Relaxed structures from a DFT study of these cases:
- the reaction In(HCOO)* + F* + HCOOH(g) → In(HCOO)2* + HF(g) at a top In atom (originally bonded to 6 F) on InF3(01-12)
- the reaction In(HCOO)2* + F* → In vacancy + InF(HCOO)2(g) at a top In atom (originally bonded to 6 F) on InF3(01-12)
- the reaction In* + 3 F* → In vacancy + InF3(g) at a top In atom (originally bonded to 6 F) on InF3(01-12)
- the reaction In* + 3 F* + 2 HCOOH(g) → In vacancy + InF(HCOO)2(g) + 2 HF(g) at a top In atom (originally bonded to 6 F) on InF3(01-12)
- the vacancy left by removing a top In atom (originally bonded to 6 F) and 3 F on InF3(01-12)
- the etch reaction InF3(s) + 2 HCOOH(g) → InF(HCOO)2(g) + 2 HF(g) of bulk InF3 (R-3c)
- a top In atom (originally bonded to 6 F) carrying 1 HCOO (the surface has 1 F fewer) on InF3(01-12)
- a top In atom (originally bonded to 6 F) carrying 2 HCOO (the surface has 2 F fewer) on InF3(01-12)

They can include metastable forms and reference structures, such as a clean host or a free molecule. Learned potentials proposed many of the starting structures, and made any amorphous part.

A slab (C2F70H2In24O4), relaxed in r2SCAN+rVV10 with the first 24 atoms held:
102
Lattice="11.4597 0 0 5.7299 10.2496 0 0 0 30" pbc="T T F"
F 4.925 1.24 6.003
F 10.655 1.24 6.003
F 7.801 6.435 6
F 13.531 6.436 6
F 10.554 8.828 6.565
F 16.284 8.828 6.565
F 7.689 9.105 6.56
F 13.419 9.105 6.56
F 5.389 3.709 6.727
F 11.118 3.709 6.727
F 2.524 3.971 6.723
F 8.254 3.971 6.723
In 0.406 0.037 7.272
In 6.136 0.037 7.272
F 1.966 1.437 7.312
F 7.696 1.437 7.312
In 3.796 2.465 7.317
In 9.526 2.465 7.317
In 6.662 5.218 7.319
In 12.392 5.218 7.319
F 4.825 6.239 7.313
F 10.555 6.239 7.314
In 9 7.645 7.278
In 14.73 7.645 7.277
F 4.71 0.966 8.471
F 10.473 1.003 8.488
F 7.549 6.731 8.458
F 13.277 6.728 8.457
F 9.613 8.385 9.13
F 15.364 8.376 9.118
F 6.787 9.582 9.126
F 12.483 9.571 9.124
F 3.718 3.281 9.234
F 9.442 3.341 9.196
F 6.629 4.316 9.189
F 12.354 4.291 9.178
F 5.858 6.803 10.537
F 11.57 6.763 10.505
F 8.728 0.877 10.587
F 8.787 5.935 10.603
F 14.514 5.908 10.578
F 3.021 0.874 10.684
F 5.946 1.76 10.699
F 11.681 1.76 10.735
In 9.81 2.565 11.101
In 6.943 5.125 11.095
In 12.674 5.103 11.076
In 15.509 7.647 11.08
In 9.804 7.66 11.083
In 6.939 10.231 11.099
In 12.661 10.239 11.094
In 4.103 2.568 11.188
F 10.816 4.312 11.549
F 13.643 8.455 11.453
F 5.093 4.337 11.553
F 7.994 8.519 11.603
F 10.871 9.35 11.632
F 16.598 9.341 11.565
F 2.316 3.466 11.71
F 8.046 3.475 11.686
F 7.154 0.688 13.044
F 12.965 5.904 12.992
F 7.292 5.978 12.976
F 4.329 6.791 12.965
F 10.169 6.908 13.001
F 1.373 0.613 13.088
F 9.931 1.823 13.061
F 4.367 1.883 13.153
F 12.004 3.445 13.683
F 6.311 3.607 13.744
F 14.869 9.179 13.676
F 9.18 9.226 14.121
F 3.413 4.033 14.636
F 6.07 8.61 14.614
F 12.133 8.61 14.702
F 9.175 4.137 14.828
In 13.004 4.892 14.805
In 7.286 5.094 14.849
In 15.704 7.646 14.849
In 10.552 2.584 14.896
In 10.282 7.663 14.917
In 13.492 10.185 14.878
In 4.981 2.656 15.036
In 7.484 10.063 14.951
F 11.374 6.015 15.46
F 5.562 6.167 15.465
F 8.465 6.677 15.453
F 11.594 0.946 15.623
F 6.099 0.97 15.596
O 3.045 1.411 15.601
F 8.898 1.518 15.6
F 14.162 6.436 15.553
F 11.991 3.579 16.163
F 6.456 3.769 16.211
F 14.704 8.986 16.159
C 3.067 1.951 16.767
O 10.027 8.452 16.878
O 7.907 9.248 16.894
O 3.99 2.721 17.06
C 8.964 8.826 17.429
H 2.264 1.724 17.476
H 8.96 8.793 18.529

A slab (C2F70H2In24O4), relaxed in r2SCAN+rVV10 with the first 24 atoms held:
102
Lattice="11.4597 0 0 5.7299 10.2496 0 0 0 30" pbc="T T F"
F 4.925 1.24 6.003
F 10.655 1.24 6.003
F 7.801 6.435 6
F 13.531 6.436 6
F 10.554 8.828 6.565
F 16.284 8.828 6.565
F 7.689 9.105 6.56
F 13.419 9.105 6.56
F 5.389 3.709 6.727
F 11.118 3.709 6.727
F 2.524 3.971 6.723
F 8.254 3.971 6.723
In 0.406 0.037 7.272
In 6.136 0.037 7.272
F 1.966 1.437 7.312
F 7.696 1.437 7.312
In 3.796 2.465 7.317
In 9.526 2.465 7.317
In 6.662 5.218 7.319
In 12.392 5.218 7.319
F 4.825 6.239 7.313
F 10.555 6.239 7.314
In 9 7.645 7.278
In 14.73 7.645 7.277
F 4.717 0.984 8.477
F 10.461 0.988 8.481
F 7.556 6.723 8.46
F 13.282 6.725 8.46
F 9.61 8.383 9.128
F 15.367 8.376 9.12
F 6.772 9.585 9.138
F 12.496 9.574 9.114
F 3.719 3.343 9.199
F 9.44 3.298 9.221
F 6.599 4.325 9.197
F 12.375 4.289 9.175
F 5.853 6.792 10.538
F 11.572 6.767 10.497
F 2.989 0.89 10.594
F 8.757 5.94 10.631
F 14.54 5.901 10.581
F 8.755 0.861 10.675
F 5.954 1.769 10.667
F 11.674 1.753 10.757
In 4.089 2.566 11.101
In 6.921 5.114 11.113
In 12.687 5.112 11.071
In 9.802 7.652 11.08
In 15.51 7.656 11.084
In 6.943 10.234 11.119
In 12.657 10.24 11.081
In 9.82 2.574 11.165
F 13.632 8.445 11.426
F 10.822 4.342 11.517
F 5.089 4.294 11.615
F 8.004 8.531 11.624
F 16.616 9.333 11.599
F 10.854 9.359 11.589
F 2.316 3.46 11.71
F 8.033 3.469 11.678
F 7.048 0.651 13.045
F 4.303 1.778 13.024
F 7.214 5.911 13.03
F 13.043 5.912 12.971
F 4.412 6.818 12.969
F 10.16 6.888 12.991
F 1.44 0.655 13.107
F 9.974 1.955 13.155
F 14.835 9.171 13.633
F 11.899 3.561 13.75
F 6.407 3.466 13.764
F 9.265 9.227 14.121
F 6.15 8.736 14.647
F 3.514 4.021 14.669
F 12.12 8.545 14.721
In 13.098 4.921 14.796
In 4.335 7.737 14.822
In 4.929 2.493 14.871
In 7.165 5.049 14.917
In 10.249 7.589 14.93
In 13.442 10.134 14.856
In 7.651 10.17 14.972
In 10.513 2.71 15.072
F 9.062 4.183 15.072
F 8.754 1.535 15.424
F 11.381 5.973 15.425
F 8.391 6.674 15.437
F 14.237 6.509 15.48
F 6.034 0.9 15.614
F 3.254 1.449 15.581
F 5.599 6.275 15.563
O 11.718 0.998 15.791
F 14.8 9.067 16.141
F 6.059 3.738 16.195
F 12.237 3.671 16.194
O 10.079 8.399 16.89
O 8.034 9.366 16.918
C 11.329 1.138 17.033
O 10.525 2.013 17.318
C 9.075 8.899 17.449
H 0.292 0.445 17.766
H 9.108 8.935 18.547

A slab (C2F70H2In24O4), relaxed in r2SCAN+rVV10 with the first 24 atoms held:
102
Lattice="11.4597 0 0 5.7299 10.2496 0 0 0 30" pbc="T T F"
F 4.925 1.24 6.003
F 10.655 1.24 6.003
F 7.801 6.435 6
F 13.531 6.436 6
F 10.554 8.828 6.565
F 16.284 8.828 6.565
F 7.689 9.105 6.56
F 13.419 9.105 6.56
F 5.389 3.709 6.727
F 11.118 3.709 6.727
F 2.524 3.971 6.723
F 8.254 3.971 6.723
In 0.406 0.037 7.272
In 6.136 0.037 7.272
F 1.966 1.437 7.312
F 7.696 1.437 7.312
In 3.796 2.465 7.317
In 9.526 2.465 7.317
In 6.662 5.218 7.319
In 12.392 5.218 7.319
F 4.825 6.239 7.313
F 10.555 6.239 7.314
In 9 7.645 7.278
In 14.73 7.645 7.277
F 4.711 0.952 8.471
F 10.476 1.021 8.488
F 7.534 6.741 8.457
F 13.291 6.719 8.458
F 9.643 8.371 9.122
F 15.329 8.395 9.13
F 12.488 9.479 9.083
F 3.722 3.27 9.239
F 9.45 3.37 9.178
F 6.621 4.307 9.181
F 12.35 4.315 9.191
F 6.762 9.656 9.169
F 8.697 0.904 10.474
F 5.83 6.774 10.542
F 11.599 6.808 10.521
F 8.811 5.914 10.568
F 14.484 5.948 10.619
F 5.916 1.76 10.656
F 3.034 0.857 10.767
F 11.697 1.756 10.767
In 12.648 10.24 10.988
In 9.815 2.549 11.061
In 6.965 5.119 11.075
In 12.646 5.115 11.106
In 9.794 7.654 11.087
In 15.512 7.668 11.083
In 4.095 2.582 11.208
In 6.942 10.227 11.201
F 7.916 8.42 11.436
F 10.791 4.308 11.532
F 5.12 4.332 11.594
F 13.744 8.611 11.647
F 10.903 9.335 11.618
F 16.554 9.376 11.611
F 8.048 3.446 11.651
F 2.311 3.489 11.698
F 7.189 0.815 12.887
F 9.933 1.779 13.017
F 7.368 5.883 12.972
F 12.938 5.976 12.997
F 10.23 6.842 12.969
F 4.252 6.91 13.009
F 1.366 0.559 13.194
F 4.343 1.958 13.194
F 12.03 3.553 13.662
F 9.045 9.104 13.728
F 6.398 3.466 13.761
F 6.309 8.392 14.312
F 14.884 9.224 14.455
F 3.339 4.134 14.637
F 12.053 8.771 14.718
In 7.563 0.178 14.752
In 10.677 2.494 14.823
F 9.342 4.075 14.765
In 7.45 4.933 14.819
In 12.951 5.038 14.843
In 10.194 7.752 14.828
In 4.528 7.518 14.957
In 4.902 2.808 15.064
In 7.591 9.853 15.065
F 5.609 5.81 15.316
F 8.521 6.578 15.446
F 11.606 0.855 15.544
F 11.391 6.232 15.542
F 5.95 1.056 15.606
O 2.971 1.371 15.608
F 8.898 1.508 15.576
F 14.197 6.574 15.553
F 11.986 3.635 16.133
F 6.582 3.654 16.223
F 9.368 9.016 16.205
C 3.063 1.858 16.782
O 4.794 8.291 16.9
O 3.931 2.718 17.033
O 6.865 9.216 17.026
C 5.779 8.817 17.492
H 2.376 1.523 17.566
H 5.649 8.928 18.579

A slab (C2F70H2In24O4), relaxed in r2SCAN+rVV10 with the first 24 atoms held:
102
Lattice="11.4597 0 0 5.7299 10.2496 0 0 0 30" pbc="T T F"
F 4.925 1.24 6.003
F 10.655 1.24 6.003
F 7.801 6.435 6
F 13.531 6.436 6
F 10.554 8.828 6.565
F 16.284 8.828 6.565
F 7.689 9.105 6.56
F 13.419 9.105 6.56
F 5.389 3.709 6.727
F 11.118 3.709 6.727
F 2.524 3.971 6.723
F 8.254 3.971 6.723
In 0.406 0.037 7.272
In 6.136 0.037 7.272
F 1.966 1.437 7.312
F 7.696 1.437 7.312
In 3.796 2.465 7.317
In 9.526 2.465 7.317
In 6.662 5.218 7.319
In 12.392 5.218 7.319
F 4.825 6.239 7.313
F 10.555 6.239 7.314
In 9 7.645 7.278
In 14.73 7.645 7.277
F 7.517 6.767 8.447
F 4.719 0.973 8.47
F 10.473 1.006 8.491
F 13.284 6.718 8.456
F 9.608 8.46 9.088
F 12.46 9.546 9.129
F 6.801 9.589 9.127
F 3.727 3.285 9.238
F 9.448 3.362 9.176
F 6.615 4.337 9.195
F 12.369 4.301 9.186
F 15.356 8.312 9.16
F 8.697 0.889 10.539
F 8.776 5.938 10.511
F 11.585 6.777 10.459
F 14.501 5.941 10.649
F 3.037 0.883 10.669
F 5.934 1.757 10.695
F 11.718 1.775 10.715
F 5.885 6.828 10.658
In 9.799 7.657 10.98
In 9.827 2.544 11.057
In 6.961 5.115 11.107
In 12.663 5.114 11.095
In 6.958 10.236 11.103
In 12.646 10.238 11.088
In 4.102 2.581 11.2
In 15.519 7.665 11.178
F 10.804 4.31 11.509
F 16.583 9.411 11.525
F 8.063 3.456 11.649
F 5.107 4.342 11.584
F 8.048 8.543 11.629
F 13.664 8.508 11.559
F 2.326 3.492 11.731
F 10.878 9.294 11.657
F 10.123 6.745 12.838
F 7.141 0.668 13.039
F 9.96 1.822 13.006
F 7.424 5.923 12.981
F 12.846 5.926 13.033
F 1.483 0.633 13.075
F 4.397 1.849 13.143
F 4.197 6.892 13.096
F 6.378 3.533 13.742
F 11.999 3.49 13.667
F 15.043 9.32 13.848
F 6.192 8.476 14.206
F 9.235 9.123 14.415
F 3.424 3.945 14.579
In 10.328 7.447 14.707
F 12.022 8.591 14.653
In 10.555 2.571 14.848
F 9.272 4.205 14.776
In 13.074 4.872 14.82
In 7.341 5.036 14.847
In 7.386 9.975 14.923
In 13.456 10.178 14.875
In 5.005 2.626 15.028
In 4.364 7.739 15.048
F 5.605 6.038 15.309
F 11.461 0.858 15.529
F 8.833 1.596 15.525
F 8.585 6.641 15.523
F 6.052 0.914 15.606
O 2.988 1.28 15.594
F 11.454 6.018 15.578
F 14.267 6.379 15.558
F 12.028 3.524 16.129
F 6.514 3.708 16.212
F 14.369 8.935 16.223
C 3.074 1.813 16.749
O 5.364 8.182 16.932
O 7.412 9.147 16.875
O 3.996 2.611 16.997
C 6.454 8.52 17.422
H 2.332 1.57 17.516
H 6.621 8.261 18.478
